Relaxed structures: Fm-3m CeO2(111) on Pmn21 Ag3PSe4(010)

4 cells of CeO2(111) on 1 of Ag3PSe4(010), with [1-21] along [001]; the film is strained by +4.0% and +2.7% in the plane and −3.3% along its normal. The learned potential PET-MAD placed the film on the substrate, for up to three pairs of terminations. DFT then relaxed up to 6 Å on each side of the interface, with the rest of the substrate held and the rest of the film rigid, and the same atoms of each slab alone.

The interface (24 Ag, 24 Ce, 48 O, 8 P and 32 Se atoms), relaxed in r2SCAN+rVV10:
136
Lattice="6.8173 0 0 0 7.9721 0 0 0 60.48" pbc="T T F"
Se 3.828 1.784 7.718
Se 3.832 6.195 7.717
Se 0.912 7.962 8.707
Ag 6.08 5.837 8.85
P 3.138 0.003 8.861
Ag 6.082 2.116 8.863
Ag 3.67 3.989 9.222
Se 0.799 3.983 9.75
Se 4.055 0.003 10.921
Ag 6.797 0 11.191
P 6.618 3.987 11.732
Se 4.387 3.985 11.754
Ag 3.01 1.806 12.486
Ag 3.01 6.166 12.486
Se 0.468 2.17 12.813
Se 0.468 5.802 12.813
Se 3.877 1.816 15.022
Se 3.877 6.157 15.022
Ag 6.419 2.18 15.35
Ag 6.419 5.792 15.35
Se 0.975 0 16.098
P 3.195 0 16.142
Ag 3.405 3.986 16.467
Se 0.72 3.986 16.842
Se 4.129 0 18.159
Ag 6.814 0 18.534
Se 4.384 3.986 18.903
P 6.604 3.986 18.86
Ag 3.01 1.806 19.651
Ag 3.01 6.166 19.651
Se 0.468 2.17 19.979
Se 0.468 5.802 19.979
Se 3.877 1.816 22.188
Se 3.877 6.157 22.188
Ag 6.419 2.18 22.516
Ag 6.419 5.792 22.516
Se 0.975 0 23.264
P 3.195 0 23.308
Ag 3.405 3.986 23.633
Se 0.72 3.986 24.008
Se 4.129 0 25.325
Ag 6.814 0 25.7
P 6.604 3.986 26.025
Se 4.384 3.986 26.069
Ag 3.01 1.806 26.817
Ag 3.01 6.166 26.817
Se 0.468 2.17 27.145
Se 0.468 5.802 27.145
Se 3.877 1.816 29.354
Se 3.877 6.157 29.354
Ag 6.419 2.18 29.682
Ag 6.419 5.792 29.682
Se 0.985 0 30.267
P 3.192 0 30.48
Ag 3.498 3.987 30.742
Se 0.813 3.985 31.089
Se 4.023 7.968 32.547
Ag 6.67 7.965 32.608
Se 4.513 3.979 33.135
P 6.737 3.982 33.117
Se 0.557 2.074 34.122
Se 0.557 5.888 34.125
Ag 3.175 1.923 34.158
Ag 3.176 6.037 34.156
O 3.981 1.914 36.269
O 3.977 6.048 36.269
O 0.572 7.964 36.436
O 0.552 3.978 36.646
Ce 6.255 1.973 37.064
Ce 2.788 3.979 37.111
Ce 6.257 5.992 37.066
Ce 2.838 7.964 37.097
O 1.759 1.965 37.836
O 4.987 3.981 37.811
O 1.758 5.993 37.837
O 5.086 7.965 37.848
O 6.245 1.999 39.294
O 2.792 3.979 39.336
O 6.246 5.96 39.296
O 2.826 7.964 39.348
Ce 1.687 1.985 40.083
Ce 5.094 3.979 40.069
Ce 1.687 5.973 40.084
Ce 5.095 7.965 40.082
O 3.967 1.992 40.82
O 0.537 3.979 40.834
O 3.967 5.966 40.82
O 0.538 7.965 40.825
O 1.676 1.986 42.354
O 5.085 3.979 42.354
O 1.676 5.972 42.354
O 5.085 7.965 42.354
Ce 3.949 1.986 43.102
Ce 0.541 3.979 43.102
Ce 3.949 5.972 43.102
Ce 0.541 7.965 43.102
O 6.222 1.985 43.85
O 2.813 3.978 43.85
O 6.222 5.971 43.85
O 2.813 7.964 43.85
O 3.949 1.986 45.381
O 0.54 3.979 45.381
O 3.949 5.972 45.381
O 0.54 7.965 45.381
Ce 6.222 1.986 46.129
Ce 2.813 3.979 46.129
Ce 6.222 5.972 46.129
Ce 2.813 7.965 46.129
O 1.677 1.985 46.877
O 5.086 3.978 46.877
O 1.677 5.971 46.877
O 5.086 7.964 46.877
O 6.211 1.984 48.41
O 2.803 3.977 48.41
O 6.211 5.97 48.41
O 2.803 7.963 48.41
Ce 1.668 1.989 49.148
Ce 5.077 3.982 49.148
Ce 1.668 5.975 49.148
Ce 5.077 7.968 49.148
O 3.934 1.984 49.903
O 0.525 3.977 49.903
O 3.934 5.97 49.903
O 0.525 7.963 49.903
O 1.644 1.983 51.368
O 5.053 3.976 51.368
O 1.644 5.969 51.368
O 5.053 7.962 51.368
Ce 3.951 1.991 52.138
Ce 0.542 3.984 52.138
Ce 3.951 5.977 52.138
Ce 0.542 7.97 52.138
O 6.158 1.98 52.803
O 2.75 3.973 52.803
O 6.158 5.966 52.803
O 2.75 7.959 52.803

The strained slab of Fm-3m CeO2(111) alone (24 Ce and 48 O atoms), relaxed in r2SCAN+rVV10:
72
Lattice="6.8173 0 0 0 7.9721 0 0 0 30.24" pbc="T T F"
O 4.049 1.931 6.92
O 0.636 4.034 6.92
O 3.985 5.967 6.917
O 0.579 7.969 6.922
Ce 6.248 1.95 7.603
Ce 2.84 4.016 7.604
Ce 6.274 5.966 7.607
Ce 2.865 7.967 7.607
O 1.719 1.992 8.343
O 5.128 3.973 8.345
O 1.732 5.994 8.371
O 5.137 7.938 8.371
O 2.851 0.005 9.842
O 6.258 1.98 9.835
O 2.848 3.982 9.836
O 6.261 5.958 9.841
Ce 1.713 1.989 10.599
Ce 5.123 3.973 10.6
Ce 1.712 5.976 10.614
Ce 5.12 7.959 10.613
O 3.986 1.988 11.353
O 0.576 3.975 11.353
O 3.982 5.972 11.353
O 0.573 7.962 11.353
O 1.703 1.985 12.884
O 5.112 3.978 12.884
O 1.703 5.971 12.884
O 5.112 7.964 12.884
Ce 3.976 1.985 13.631
Ce 0.568 3.978 13.631
Ce 3.976 5.971 13.631
Ce 0.568 7.964 13.631
O 6.249 1.984 14.379
O 2.84 3.977 14.379
O 6.249 5.97 14.379
O 2.84 7.963 14.379
O 3.976 1.985 15.911
O 0.567 3.978 15.911
O 3.976 5.971 15.911
O 0.567 7.964 15.911
Ce 6.249 1.985 16.658
Ce 2.84 3.978 16.658
Ce 6.249 5.971 16.658
Ce 2.84 7.964 16.658
O 1.704 1.984 17.406
O 5.113 3.977 17.406
O 1.704 5.97 17.406
O 5.113 7.963 17.406
O 6.238 1.983 18.939
O 2.83 3.976 18.939
O 6.238 5.969 18.939
O 2.83 7.962 18.939
Ce 1.695 1.988 19.677
Ce 5.104 3.981 19.677
Ce 1.695 5.973 19.677
Ce 5.104 7.966 19.677
O 3.961 1.983 20.433
O 0.552 3.976 20.433
O 3.961 5.969 20.433
O 0.552 7.962 20.433
O 1.671 1.982 21.897
O 5.079 3.975 21.897
O 1.671 5.968 21.897
O 5.079 7.961 21.897
Ce 3.978 1.99 22.667
Ce 0.569 3.982 22.667
Ce 3.978 5.976 22.667
Ce 0.569 7.969 22.667
O 6.185 1.978 23.333
O 2.777 3.971 23.333
O 6.185 5.965 23.333
O 2.777 7.958 23.333
